Relaxed structures from a DFT study of an O vacancy near the interface of amorphous SiO2 on amorphous InGaZnO4

They can include metastable forms and reference structures, such as a clean host or a free molecule. Learned potentials proposed many of the starting structures, and made any amorphous part.

A periodic cell (Ga20In20O149Si35Zn20, charge +1, net moment 1 μB), relaxed in r2SCAN:
244
Lattice="11 0 0 0 11 0 0 0 26.3236" pbc="T T T"
Si 9.321 10.089 0.098
O 4.749 10.289 0.083
O 7.628 9.972 0.172
O 6.734 1.901 0.441
O 9.767 0.554 0.465
O 1.551 7.482 0.516
Zn 8.847 2.153 0.641
O 4.644 3.745 0.59
Zn 0.452 5.794 0.585
Ga 6.291 0.161 0.728
O 2.155 2.517 0.736
O 2.088 10.429 0.813
In 5.408 5.8 0.911
O 9.545 6.027 1.002
O 6.642 7.475 1.161
O 10.009 9.034 1.155
In 8.637 7.583 1.905
Ga 0.923 8.744 1.885
Zn 3.012 3.893 1.971
In 1.889 1.019 2.192
O 9.061 3.253 2.207
O 1.081 4.759 2.206
O 6.066 10.811 2.494
O 4.317 5.432 2.678
Zn 4.619 9.406 2.66
O 2.708 8.477 2.825
Ga 10.706 3.644 2.875
O 10.97 7.501 3.088
O 0.731 10.27 3.144
O 6.026 2.885 3.181
O 3.513 10.955 3.307
O 0.478 2.054 3.352
O 3.167 2.563 3.44
Zn 7.875 2.511 3.497
Zn 3.681 7.021 3.725
O 8.185 8.577 3.683
Ga 5.573 4.553 3.786
O 7.037 5.671 3.918
Zn 0.831 5.942 3.896
Zn 7.413 10.318 3.859
In 5.031 1.245 3.985
Ga 2.258 9.861 4.137
O 8.572 0.848 4.249
O 5.143 8.262 4.218
O 10.379 4.572 4.509
In 10.659 0.631 4.66
Zn 6.847 7.452 4.841
In 9.994 8.21 4.795
O 2.439 6.186 4.955
Ga 2.558 2.248 5.16
O 6.166 10.942 5.267
O 1.772 0.591 5.396
In 8.421 4.981 5.373
O 4.79 4.631 5.456
O 7.317 3.189 5.597
O 2.683 9.053 5.702
O 10.595 9.87 5.79
O 4.268 1.944 5.918
O 8.632 6.995 5.876
Zn 5.032 9.382 5.913
O 0.243 7.044 6.128
O 1.868 3.606 6.247
O 10.136 1.885 6.312
Zn 10.88 3.682 6.314
Ga 3.166 4.991 6.274
In 7.939 1.251 6.359
Ga 1.962 7.555 6.505
Ga 5.652 3.523 6.719
O 6.199 7.975 6.854
In 1.998 10.521 7.244
O 9.457 4.8 7.303
O 3.199 6.456 7.423
Ga 10.025 6.655 7.498
O 8.139 10.495 7.477
Ga 4.513 1.001 7.642
O 6.147 1.852 7.608
O 4.262 10.178 7.556
O 6.545 4.939 7.686
Zn 10.016 9.86 7.65
O 4 3.952 7.918
Ga 7.507 8.79 7.866
Zn 5.325 6.616 8.012
O 2.764 1.292 8.227
O 1.642 8.63 8.184
Zn 10.397 1.69 8.33
O 9.222 8.135 8.308
O 8.514 2.239 8.428
O 0.33 0.002 8.467
Ga 2.438 3.062 8.516
Ga 7.973 4.057 8.576
O 0.599 3.263 8.778
O 0.408 6.158 8.761
Ga 6.856 1.471 9.377
In 2.289 6.99 9.416
O 4.393 7.64 9.48
O 6.834 9.052 9.578
O 5.065 0.73 9.691
Ga 10.796 4.691 9.66
In 4.771 9.64 9.685
Zn 4.937 4.207 9.847
O 6.688 3.291 9.928
O 8.958 4.898 9.937
Zn 0.969 9.675 9.977
O 3.213 3.086 10.293
O 6.213 5.922 10.591
O 3.444 5.645 10.652
O 7.707 0.685 10.819
In 8.375 9.619 10.827
O 2.879 10.144 10.751
O 10.332 10.304 10.843
In 3.226 1.155 10.992
O 1.393 8.026 11.117
Ga 7.927 5.822 11.214
O 0.548 4.987 11.332
Ga 4.782 6.816 11.27
O 9.824 2.51 11.396
Zn 2.386 4.296 11.559
O 8.955 7.277 11.648
Ga 10.611 0.875 11.791
In 7.795 2.632 11.768
O 1.313 1.569 11.963
O 4.761 8.515 12.073
O 5.739 2.514 12.311
In 0.153 6.906 12.369
Zn 10.596 3.833 12.602
O 7.69 4.629 12.643
In 2.691 8.937 12.729
O 7.53 9.464 12.74
O 3.654 1.185 13.105
O 4.597 5.777 13.215
O 9.943 0.051 13.38
O 2.188 6.864 13.444
O 2.484 4.169 13.49
Zn 8.467 7.899 13.473
Ga 5.733 9.278 13.538
Zn 7.947 0.17 13.638
Si 5.165 1.593 13.558
O 10.23 5.489 13.643
O 5.967 0.186 13.705
In 5.941 4.261 13.673
O 10.366 8.382 13.692
O 1.36 10.147 13.78
O 8.236 2.06 13.931
In 1.879 2.006 13.983
Si 3.104 5.625 13.971
Si 10.819 9.875 14.138
O 10.859 2.713 14.159
O 4.045 9.286 14.492
O 6.66 7.997 14.602
O 5.25 2.671 14.765
Si 9.438 2.526 14.934
Si 9.69 5.408 15.16
O 8.534 6.559 15.329
O 8.97 3.996 15.469
O 3.395 5.617 15.567
O 10.321 10.019 15.689
O 2.205 1.959 15.938
Si 7.381 7.537 15.992
Si 4.037 9.673 16.084
O 9.702 1.548 16.188
O 10.915 5.639 16.161
O 5.339 10.607 16.296
O 7.865 10.791 16.454
Si 9.473 0.012 16.64
O 2.727 10.449 16.603
O 6.385 6.74 16.986
O 4.289 8.37 16.989
O 4.423 3.759 17.107
Si 3.452 5.033 17.085
Si 6.489 0.187 17.25
Si 2.462 0.972 17.157
O 6.287 1.783 17.414
O 1.942 4.738 17.595
Si 0.477 5.429 17.65
Si 5.13 7.326 17.878
O 3.759 1.417 18.044
Si 4.945 2.513 17.985
O 4.132 6.089 18.12
O 1.212 0.975 18.178
O 9.897 10.755 18.165
O 0.578 6.926 18.262
O 10.457 4.531 18.526
O 6.476 10.496 18.712
Si 10.89 0.703 19.039
O 5.765 8.014 19.211
O 10.022 2.041 19.317
O 5.348 3.056 19.459
O 2.586 8.079 19.573
Si 1.149 7.342 19.703
Si 10.273 3.55 19.802
Si 5.863 9.531 19.849
O 4.334 9.899 20.25
O 0.285 0.003 20.428
O 3.096 3.962 20.438
O 0.155 8.368 20.462
O 1.342 6.002 20.57
O 0.615 3.505 20.689
Si 4.677 3.817 20.7
O 9.056 4.081 20.747
Si 3.319 8.792 20.836
O 5.243 5.329 20.874
Si 1.754 4.544 21.1
O 6.691 9.679 21.223
Si 0.6 9.693 21.301
O 4.059 7.638 21.716
O 2.174 9.553 21.683
O 4.925 2.987 22.061
Si 5.01 6.381 22.079
Si 8.789 3.928 22.335
O 6.481 6.921 22.429
O 7.507 2.996 22.594
O 1.912 4.688 22.695
O 10.815 9.789 22.687
Si 6.728 10.31 22.74
O 6.044 0.779 22.812
O 8.902 8.001 22.861
Si 6.071 2.371 23.014
O 10.14 3.386 23.035
O 8.31 10.565 23.041
O 8.52 5.372 23.088
O 4.362 5.553 23.339
Si 7.843 6.86 23.251
Si 9.424 9.457 23.392
O 6.072 9.333 23.827
Si 2.909 5.05 23.9
O 5.728 2.784 24.548
Si 10.569 3.415 24.603
O 2.349 6.346 24.715
O 0.742 2.33 24.832
O 2.966 3.696 24.804
O 7.569 6.927 24.858
O 9.695 9.457 24.977
O 3.001 0.92 25.145
O 2.835 9.083 25.078
O 10.91 4.91 25.186
Si 2.249 2.365 25.441
O 9.139 3.153 25.364
In 8.706 5.255 25.642
In 6.181 8.454 25.644
Si 2.749 7.569 25.703
Si 3.149 10.468 25.905
Si 5.936 3.191 26.099
O 4.303 7.272 26.181
O 6.856 4.544 26.268

A periodic cell (Ga20In20O149Si35Zn20, charge +1, net moment 1 μB), relaxed in r2SCAN:
244
Lattice="11 0 0 0 11 0 0 0 26.3236" pbc="T T T"
Si 9.316 10.1 0.124
O 4.742 10.302 0.072
O 7.623 9.987 0.186
O 6.715 1.907 0.405
O 9.764 0.568 0.474
O 1.545 7.487 0.517
Zn 8.832 2.164 0.606
O 4.637 3.767 0.573
Zn 0.451 5.794 0.578
Ga 6.274 0.172 0.728
O 2.151 2.519 0.725
O 2.088 10.438 0.809
In 5.403 5.813 0.929
O 9.548 6.031 1.002
O 6.648 7.481 1.156
O 9.998 9.049 1.186
In 8.636 7.579 1.912
Ga 0.911 8.738 1.894
Zn 3 3.891 1.965
In 1.88 1.018 2.189
O 9.043 3.246 2.187
O 1.062 4.748 2.194
O 6.047 10.802 2.492
O 4.3 5.424 2.679
Zn 4.603 9.395 2.678
O 2.7 8.471 2.828
Ga 10.685 3.632 2.863
O 10.954 7.494 3.094
O 0.723 10.266 3.138
O 6.001 2.862 3.169
O 0.46 2.046 3.349
O 3.498 10.945 3.32
O 3.143 2.555 3.434
Zn 7.856 2.499 3.472
Zn 3.657 7.008 3.737
O 8.16 8.556 3.688
Ga 5.548 4.529 3.785
O 7.011 5.647 3.918
Zn 0.807 5.924 3.883
Zn 7.395 10.298 3.855
In 5.024 1.222 3.993
Ga 2.238 9.854 4.146
O 8.551 0.836 4.23
O 5.127 8.241 4.241
O 10.355 4.553 4.501
In 10.634 0.617 4.648
In 9.96 8.186 4.801
O 2.411 6.156 4.939
Zn 6.822 7.42 4.862
Ga 2.536 2.227 5.151
O 6.157 10.909 5.276
O 1.743 0.573 5.393
In 8.395 4.96 5.378
O 4.76 4.6 5.452
O 7.289 3.166 5.584
O 2.636 9.022 5.705
O 10.572 9.854 5.778
O 4.241 1.909 5.904
O 8.589 6.976 5.878
Zn 5.019 9.33 5.941
O 0.19 7.014 6.127
In 7.911 1.234 6.341
O 10.107 1.867 6.308
O 1.856 3.568 6.28
Zn 10.857 3.663 6.3
Ga 3.146 4.986 6.279
Ga 1.901 7.529 6.504
Ga 5.632 3.512 6.718
O 6.189 7.939 6.918
In 1.962 10.496 7.24
O 9.446 4.777 7.295
O 3.023 6.393 7.446
Ga 9.996 6.632 7.516
O 4.235 10.152 7.548
O 8.143 10.504 7.482
Ga 4.483 0.977 7.623
O 6.119 1.829 7.593
Zn 10.015 9.838 7.64
O 6.583 4.913 7.656
O 3.996 3.902 7.907
Ga 7.503 8.812 7.854
O 2.731 1.259 8.206
O 1.583 8.626 8.19
Zn 10.358 1.669 8.328
Zn 5.634 6.595 8.318
O 9.202 8.129 8.305
O 8.48 2.213 8.438
Ga 2.386 3.033 8.446
O 0.297 10.993 8.483
Ga 7.965 4.021 8.568
O 0.557 3.245 8.778
O 0.347 6.164 8.813
Ga 6.806 1.459 9.367
In 2.28 6.959 9.393
O 4.353 7.618 9.488
O 6.813 9.06 9.569
O 5.021 0.711 9.675
Ga 10.774 4.669 9.671
In 4.739 9.614 9.668
Zn 4.831 4.096 9.817
O 6.616 3.286 9.911
O 8.94 4.846 9.933
Zn 0.926 9.632 9.967
O 3.117 3.035 10.258
O 6.273 6.075 10.412
O 3.459 5.563 10.598
O 2.851 10.102 10.739
O 7.659 0.681 10.81
In 8.349 9.645 10.807
O 10.316 10.281 10.891
In 3.159 1.114 10.959
O 1.389 7.99 11.1
Ga 7.921 5.816 11.18
Ga 4.779 6.736 11.278
O 9.772 2.464 11.437
O 0.492 4.955 11.378
Zn 2.344 4.266 11.534
O 8.99 7.258 11.604
Ga 10.593 0.852 11.842
In 7.735 2.634 11.752
O 1.285 1.558 11.989
O 4.771 8.474 12.053
O 5.718 2.479 12.338
In 0.141 6.895 12.349
Zn 10.494 3.827 12.616
O 7.622 4.611 12.554
In 2.707 8.913 12.701
O 7.549 9.469 12.756
O 3.617 1.074 13.057
O 4.604 5.734 13.085
O 9.943 0.022 13.447
O 2.187 6.847 13.404
Zn 8.517 7.909 13.406
Si 5.113 1.522 13.537
O 2.487 4.167 13.47
Ga 5.772 9.224 13.483
O 5.963 0.136 13.672
Zn 7.937 0.2 13.684
O 10.079 5.54 13.687
O 10.368 8.333 13.734
In 5.95 4.192 13.812
O 1.368 10.067 13.784
Si 3.146 5.624 13.895
In 1.921 2.044 13.98
O 8.239 2.094 14.004
O 10.868 2.74 14.158
Si 10.832 9.832 14.178
O 6.853 7.728 14.444
O 4.155 9.17 14.517
O 5.091 2.546 14.764
Si 9.483 2.501 14.981
Si 9.688 5.386 15.231
O 6.564 5.189 15.484
O 3.503 5.665 15.478
O 9.102 3.959 15.633
Si 6.985 6.677 15.653
O 10.357 9.954 15.739
O 2.112 2.004 15.957
Si 4.098 9.688 16.075
O 9.778 1.489 16.194
O 10.861 5.856 16.201
O 5.407 10.605 16.278
O 2.774 10.505 16.474
O 7.909 10.764 16.502
Si 9.518 10.968 16.677
Si 3.562 5.127 17.014
Si 2.483 0.986 17.122
O 4.365 3.75 17.073
O 6.657 7.311 17.076
O 4.268 8.454 17.095
Si 6.522 0.203 17.261
O 6.315 1.804 17.393
O 2.023 5.002 17.531
Si 0.521 5.585 17.663
Si 4.958 2.535 17.941
Si 5.25 7.486 17.921
O 3.796 1.411 17.993
O 4.42 6.11 17.992
O 1.281 0.899 18.195
O 9.938 10.747 18.21
O 0.555 7.06 18.318
O 10.568 4.588 18.503
O 6.46 10.548 18.741
Si 10.941 0.715 19.05
O 10.104 2.087 19.249
O 5.76 8.083 19.336
O 5.351 3.108 19.41
O 2.605 8.126 19.635
Si 10.34 3.589 19.764
Si 1.152 7.42 19.765
Si 5.876 9.617 19.92
O 4.349 9.97 20.342
O 3.12 4.045 20.397
O 0.305 0.072 20.477
O 0.17 8.437 20.542
O 1.326 6.044 20.579
O 0.659 3.531 20.682
Si 4.698 3.869 20.663
O 9.106 4.108 20.695
O 5.266 5.377 20.872
Si 3.337 8.845 20.901
Si 1.78 4.59 21.092
O 6.737 9.778 21.265
Si 0.62 9.77 21.365
O 2.191 9.611 21.744
O 4.058 7.672 21.771
O 4.939 3.02 22.017
Si 5.027 6.416 22.092
Si 8.815 3.976 22.284
O 6.493 6.976 22.43
O 7.517 3.061 22.536
O 1.95 4.718 22.684
O 10.826 9.872 22.744
Si 6.748 10.379 22.793
O 6.062 0.844 22.859
O 8.91 8.066 22.861
Si 6.088 2.443 22.994
O 10.148 3.421 23.007
O 8.555 5.428 23.019
O 8.325 10.629 23.121
Si 7.868 6.9 23.233
O 4.393 5.568 23.349
Si 9.435 9.505 23.432
Si 2.937 5.061 23.902
O 6.078 9.381 23.85
O 5.754 2.891 24.518
Si 10.563 3.437 24.579
O 2.367 6.346 24.725
O 0.735 2.351 24.817
O 2.971 3.696 24.79
O 7.587 6.936 24.841
O 9.702 9.448 25.014
O 2.988 0.925 25.13
O 2.829 9.088 25.076
O 10.9 4.929 25.172
O 9.129 3.17 25.331
Si 2.243 2.372 25.429
In 8.704 5.27 25.641
In 6.188 8.463 25.648
Si 2.75 7.578 25.71
Si 3.144 10.477 25.899
Si 5.936 3.223 26.09
O 4.305 7.291 26.195
O 6.87 4.56 26.31

A periodic cell (Ga20In20O149Si35Zn20, charge +2), relaxed in r2SCAN:
244
Lattice="11 0 0 0 11 0 0 0 26.3236" pbc="T T T"
Si 9.33 10.094 0.1
O 7.633 9.975 0.164
O 4.715 10.27 0.162
O 6.722 1.897 0.427
O 9.772 0.556 0.487
O 1.556 7.469 0.519
Zn 8.836 2.149 0.625
O 4.638 3.757 0.594
Zn 0.465 5.786 0.571
Ga 6.288 0.158 0.724
O 2.141 2.509 0.735
O 2.039 10.408 0.812
In 5.421 5.803 0.936
O 9.563 6.014 1.02
O 6.668 7.47 1.177
O 10.014 9.036 1.156
In 8.664 7.577 1.92
Ga 0.915 8.762 1.864
Zn 3.013 3.893 1.955
In 1.858 1.019 2.184
O 9.069 3.241 2.198
O 1.083 4.759 2.205
O 6.067 10.835 2.497
Zn 4.592 9.432 2.6
O 4.308 5.442 2.686
O 2.681 8.489 2.816
Ga 10.702 3.652 2.872
O 10.951 7.518 3.092
O 0.71 10.288 3.15
O 6.028 2.901 3.186
O 3.493 10.967 3.291
O 0.498 2.083 3.394
O 3.175 2.576 3.43
Zn 7.872 2.51 3.478
Zn 3.666 7.039 3.706
O 8.181 8.583 3.693
Ga 5.561 4.564 3.79
O 7.025 5.686 3.921
Zn 0.825 5.956 3.863
Zn 7.4 10.324 3.853
In 5.016 1.258 3.962
Ga 2.244 9.868 4.125
O 5.123 8.293 4.177
O 8.562 0.854 4.251
O 10.36 4.591 4.504
In 10.646 0.636 4.658
Zn 6.821 7.47 4.807
In 9.986 8.215 4.807
O 2.42 6.204 4.946
Ga 2.529 2.26 5.13
O 6.152 10.965 5.265
O 1.762 0.601 5.396
In 8.408 5.001 5.37
O 4.778 4.657 5.461
O 7.303 3.209 5.615
O 2.665 9.062 5.694
O 10.596 9.877 5.8
O 4.246 1.966 5.902
O 8.617 7.013 5.907
Zn 5.005 9.399 5.87
O 1.848 3.607 6.247
O 0.226 7.05 6.15
In 7.911 1.255 6.348
O 10.116 1.893 6.313
Zn 10.857 3.69 6.287
Ga 3.139 4.995 6.253
Ga 1.949 7.56 6.485
Ga 5.637 3.532 6.708
O 6.164 7.98 6.812
In 1.966 10.53 7.23
O 9.434 4.804 7.314
O 3.174 6.454 7.413
Ga 10 6.667 7.51
O 4.243 10.192 7.525
O 8.115 10.499 7.479
Ga 4.487 1.016 7.593
O 6.12 1.86 7.608
Zn 9.992 9.874 7.644
O 6.513 4.944 7.702
Ga 7.483 8.78 7.815
O 3.977 3.956 7.914
Zn 5.289 6.616 7.957
O 2.754 1.288 8.24
O 1.633 8.64 8.187
Zn 10.379 1.701 8.316
O 9.194 8.152 8.33
O 8.49 2.23 8.437
O 0.307 0.009 8.473
Ga 2.417 3.063 8.502
Ga 7.96 4.055 8.554
O 0.584 3.262 8.791
O 0.368 6.168 8.796
Ga 6.827 1.471 9.375
In 2.265 6.986 9.397
O 4.375 7.639 9.451
O 6.795 9.043 9.532
In 4.734 9.646 9.617
O 5.057 0.72 9.696
Ga 10.777 4.682 9.671
Zn 4.916 4.211 9.795
O 6.666 3.293 9.922
O 8.937 4.852 9.957
Zn 0.957 9.666 9.954
O 3.198 3.092 10.289
O 3.42 5.657 10.648
O 6.201 5.921 10.595
In 8.366 9.637 10.7
O 2.86 10.138 10.734
O 7.702 0.693 10.833
O 10.321 10.285 10.85
In 3.219 1.15 10.956
O 1.386 8.018 11.119
Ga 7.916 5.825 11.197
Ga 4.766 6.833 11.215
O 9.831 2.504 11.406
O 0.525 4.97 11.36
Zn 2.376 4.298 11.552
O 8.989 7.258 11.59
In 7.801 2.682 11.717
Ga 10.614 0.865 11.78
O 1.311 1.559 11.967
O 4.732 8.51 12.055
O 5.734 2.473 12.273
In 0.163 6.882 12.367
Zn 10.58 3.826 12.63
O 7.66 4.652 12.647
O 7.469 9.458 12.644
In 2.672 8.936 12.699
O 3.65 1.138 13.083
O 4.589 5.811 13.227
Zn 8.521 8.003 13.323
O 9.938 0.033 13.376
Zn 7.945 0.213 13.44
Si 5.154 1.57 13.531
O 2.492 4.178 13.489
O 2.168 6.87 13.469
Ga 5.711 9.313 13.454
In 5.864 4.224 13.568
O 5.982 0.18 13.705
O 10.168 5.515 13.677
O 10.366 8.364 13.7
O 1.361 10.125 13.79
O 8.222 2.075 13.889
In 1.889 2.013 13.967
Si 3.099 5.636 13.982
Si 10.819 9.865 14.143
O 10.845 2.702 14.183
O 4.106 9.248 14.496
O 6.806 7.934 14.552
O 5.221 2.659 14.725
Si 9.407 2.496 14.928
Si 9.781 5.34 15.225
O 8.972 3.974 15.497
O 3.424 5.626 15.576
O 8.693 6.529 15.683
O 10.316 9.984 15.691
Si 7.292 7.197 15.84
O 2.244 2.037 15.914
O 0.069 5.508 16.144
Si 4.059 9.696 16.074
O 9.608 1.492 16.17
O 5.393 10.567 16.315
O 2.76 10.519 16.532
O 7.887 10.613 16.605
Si 9.48 10.961 16.669
O 4.228 8.395 17.016
Si 2.507 1.035 17.121
O 4.552 3.788 17.076
Si 3.53 5.023 17.084
O 6.472 7 17.133
Si 6.509 0.155 17.308
O 6.356 1.764 17.4
O 2.05 4.7 17.648
Si 0.576 5.375 17.67
O 3.817 1.453 17.997
Si 5.024 2.526 17.969
Si 5.069 7.432 17.971
O 1.263 1.036 18.142
O 4.226 6.088 18.108
O 0.649 6.894 18.234
O 9.995 10.736 18.168
O 10.529 4.498 18.528
O 6.393 10.548 18.799
Si 10.97 0.708 19.031
O 10.067 2.018 19.326
O 5.693 8.081 19.304
O 5.392 3.071 19.448
O 2.615 8.064 19.608
Si 1.165 7.332 19.697
Si 10.319 3.527 19.814
Si 5.807 9.597 19.957
O 3.131 3.989 20.415
O 0.151 8.365 20.419
O 4.281 9.93 20.38
O 0.417 10.995 20.393
O 1.333 5.989 20.565
O 0.659 3.482 20.702
Si 4.708 3.823 20.694
O 9.089 4.067 20.734
O 5.282 5.33 20.89
Si 3.301 8.762 20.916
Si 1.786 4.541 21.1
Si 0.591 9.675 21.293
O 6.675 9.716 21.296
O 4.056 7.603 21.764
O 2.128 9.457 21.769
O 4.932 2.981 22.048
Si 5.032 6.363 22.113
Si 8.802 3.925 22.323
O 6.489 6.94 22.454
O 7.512 2.999 22.573
O 10.742 9.841 22.626
O 1.954 4.691 22.69
Si 6.692 10.332 22.822
O 6.019 0.8 22.881
O 8.899 8.017 22.876
Si 6.075 2.397 23.026
O 10.148 3.38 23.027
O 8.535 5.375 23.061
O 8.267 10.575 23.14
Si 7.862 6.854 23.259
O 4.401 5.52 23.369
Si 9.407 9.473 23.41
Si 2.937 5.027 23.913
O 6.008 9.348 23.882
O 5.74 2.852 24.546
Si 10.568 3.404 24.597
O 2.377 6.318 24.733
O 0.735 2.312 24.829
O 2.969 3.664 24.802
O 7.59 6.91 24.867
O 9.738 9.467 24.984
O 2.839 9.064 25.09
O 2.996 0.897 25.163
O 10.911 4.897 25.185
O 9.131 3.147 25.349
Si 2.241 2.343 25.44
In 8.715 5.244 25.665
Si 2.76 7.551 25.715
In 6.197 8.43 25.666
Si 3.131 10.446 25.925
Si 5.935 3.205 26.11
O 4.314 7.268 26.206
O 6.872 4.541 26.32

A periodic cell (Ga20In20O149Si35Zn20, charge +2), relaxed in r2SCAN:
244
Lattice="11 0 0 0 11 0 0 0 26.3236" pbc="T T T"
O 6.898 4.544 0.035
Si 9.344 10.094 0.102
O 4.726 10.272 0.139
O 7.648 9.979 0.163
O 6.728 1.895 0.417
O 9.79 0.556 0.485
O 1.567 7.469 0.519
Zn 8.844 2.144 0.599
O 4.648 3.767 0.585
Zn 0.48 5.784 0.562
Ga 6.29 0.156 0.714
O 2.157 2.505 0.724
O 2.056 10.405 0.808
In 5.431 5.808 0.949
O 9.581 6.01 1.018
O 6.681 7.473 1.172
O 10.023 9.037 1.161
Zn 3.018 3.888 1.95
In 8.676 7.572 1.911
Ga 0.924 8.755 1.862
In 1.868 1.015 2.175
O 9.073 3.236 2.174
O 1.091 4.753 2.195
O 6.057 10.825 2.484
Zn 4.592 9.421 2.611
O 4.303 5.437 2.687
O 2.69 8.482 2.819
Ga 10.705 3.647 2.852
O 10.96 7.512 3.087
O 0.713 10.279 3.143
O 6.016 2.887 3.174
O 3.491 10.96 3.297
O 0.499 2.077 3.378
Zn 7.865 2.506 3.441
O 3.167 2.569 3.429
Zn 3.664 7.03 3.719
O 8.178 8.569 3.681
Ga 5.55 4.546 3.789
Zn 7.4 10.308 3.822
O 7.008 5.675 3.916
Zn 0.827 5.947 3.856
In 5.012 1.247 3.97
Ga 2.243 9.861 4.128
O 8.558 0.848 4.211
O 5.122 8.283 4.195
O 10.357 4.583 4.482
In 10.639 0.625 4.63
Zn 6.823 7.46 4.815
In 9.983 8.209 4.794
O 2.416 6.185 4.95
Ga 2.51 2.24 5.125
O 6.168 10.947 5.25
O 1.738 0.581 5.397
In 8.4 4.985 5.352
O 4.759 4.617 5.455
O 7.297 3.194 5.596
O 2.636 9.05 5.697
O 10.523 9.886 5.796
O 4.212 1.925 5.9
O 8.615 6.996 5.886
Zn 5.016 9.389 5.885
O 0.222 7.053 6.135
In 7.906 1.229 6.299
O 10.112 1.877 6.289
O 1.838 3.587 6.259
Zn 10.845 3.677 6.257
Ga 3.132 4.977 6.259
Ga 1.945 7.544 6.494
Ga 5.63 3.515 6.706
O 6.166 7.969 6.837
In 1.941 10.51 7.236
O 9.442 4.794 7.285
O 3.177 6.44 7.416
O 6.103 1.819 7.541
Ga 9.989 6.662 7.482
O 4.228 10.16 7.53
O 8.056 10.521 7.539
Ga 4.455 0.987 7.602
Zn 9.946 9.882 7.643
O 6.516 4.937 7.668
O 3.973 3.93 7.924
Ga 7.467 8.774 7.857
Zn 5.289 6.597 7.981
O 2.718 1.269 8.247
O 1.63 8.627 8.195
Zn 10.373 1.69 8.291
O 9.19 8.144 8.315
O 8.486 2.224 8.39
Ga 2.397 3.051 8.491
Ga 7.946 4.035 8.518
O 0.275 10.985 8.492
O 0.566 3.245 8.814
O 0.381 6.171 8.763
Ga 6.833 1.398 9.251
In 2.278 6.981 9.405
O 4.383 7.593 9.491
Ga 10.77 4.704 9.632
O 6.803 8.983 9.585
In 4.74 9.607 9.643
O 5.029 0.699 9.654
O 6.623 3.226 9.848
Zn 4.881 4.164 9.846
O 8.927 4.842 9.9
Zn 0.928 9.646 9.968
O 3.14 3.08 10.303
O 6.176 5.838 10.627
O 7.655 0.619 10.711
O 3.362 5.629 10.679
O 2.845 10.129 10.743
In 8.372 9.604 10.764
In 3.186 1.137 10.938
O 10.333 10.271 10.945
O 1.381 8.008 11.118
Ga 7.909 5.784 11.168
Ga 4.751 6.749 11.296
O 0.395 4.957 11.385
O 9.723 2.404 11.518
Zn 2.249 4.282 11.549
In 7.674 2.544 11.615
O 8.957 7.229 11.608
Ga 10.624 0.844 11.87
O 4.763 8.502 12.044
O 1.283 1.621 12.054
O 5.729 2.52 12.338
In 0.177 6.897 12.394
Zn 10.052 3.998 12.499
O 7.851 4.49 12.541
In 2.707 8.928 12.696
O 7.574 9.523 12.736
O 3.637 1.108 13.051
O 4.648 5.74 13.18
O 2.225 6.87 13.444
Zn 8.517 7.932 13.379
Ga 5.765 9.3 13.438
O 9.993 0.115 13.52
Si 5.124 1.563 13.541
O 2.466 4.215 13.498
O 5.981 0.183 13.686
Zn 7.976 0.21 13.682
O 10.351 8.388 13.69
In 6.072 4.191 13.787
O 10.129 5.606 13.767
O 1.381 10.075 13.784
Si 3.172 5.64 13.947
In 1.975 2.131 13.963
O 8.173 2.096 14.107
Si 10.849 9.855 14.188
O 10.741 3.166 14.389
O 6.786 7.803 14.352
O 4.175 9.19 14.531
O 5.098 2.605 14.753
Si 9.309 2.53 15.149
Si 10.347 4.719 15.079
O 6.674 5.3 15.409
O 3.501 5.681 15.551
Si 6.513 6.818 15.556
O 10.373 9.933 15.75
O 9.043 4.026 15.779
O 2.045 2.218 15.937
O 0.293 5.441 16.117
Si 4.052 9.776 16.063
O 9.787 1.459 16.229
O 5.439 10.552 16.333
O 2.789 10.739 16.297
O 7.937 10.71 16.589
Si 9.545 10.922 16.719
O 6.308 7.501 16.944
Si 2.481 1.156 17.058
O 4.641 3.863 17.073
Si 3.63 5.096 17.074
O 3.981 8.598 17.173
Si 6.543 0.181 17.312
O 6.379 1.791 17.38
O 2.184 4.741 17.703
Si 0.697 5.374 17.69
O 3.808 1.552 17.908
Si 5.059 2.576 17.939
Si 5 7.632 17.962
O 1.296 0.998 18.135
O 4.311 6.196 18.053
O 0.708 6.905 18.222
O 10.025 10.703 18.226
O 10.634 4.486 18.511
O 6.418 10.614 18.82
Si 0.013 0.701 19.049
O 10.115 2.021 19.313
O 5.677 8.161 19.322
O 5.405 3.068 19.443
O 2.654 8.076 19.641
Si 1.202 7.348 19.698
Si 10.373 3.53 19.803
Si 5.823 9.665 19.979
O 0.473 0.017 20.42
O 3.159 4.005 20.425
O 0.186 8.386 20.412
O 4.297 9.982 20.431
O 1.345 5.993 20.555
O 0.697 3.478 20.711
Si 4.735 3.832 20.691
O 9.135 4.08 20.707
O 5.307 5.34 20.889
Si 3.335 8.786 20.946
Si 1.812 4.552 21.104
Si 0.623 9.684 21.306
O 6.707 9.767 21.308
O 4.087 7.621 21.786
O 2.151 9.456 21.802
O 4.962 2.988 22.044
Si 5.058 6.371 22.113
Si 8.834 3.94 22.295
O 7.542 3.014 22.541
O 6.513 6.95 22.452
O 10.759 9.849 22.63
O 1.97 4.714 22.692
Si 6.72 10.356 22.842
O 6.049 0.824 22.922
O 8.917 8.03 22.876
Si 6.11 2.423 23.025
O 10.172 3.389 23.01
O 8.566 5.388 23.033
O 8.294 10.592 23.168
Si 7.887 6.859 23.251
O 4.424 5.524 23.368
Si 9.429 9.481 23.419
Si 2.963 5.027 23.913
O 6.032 9.356 23.884
O 5.786 2.906 24.539
Si 10.58 3.408 24.582
O 2.4 6.307 24.748
O 0.746 2.316 24.821
O 2.99 3.654 24.787
O 7.611 6.902 24.86
O 9.762 9.46 24.992
O 3.001 0.891 25.149
O 2.847 9.059 25.084
O 10.921 4.898 25.178
O 9.139 3.148 25.326
Si 2.253 2.34 25.429
In 8.728 5.241 25.664
Si 2.776 7.55 25.719
In 6.213 8.427 25.661
Si 3.141 10.443 25.914
Si 5.954 3.219 26.113
O 4.329 7.275 26.214
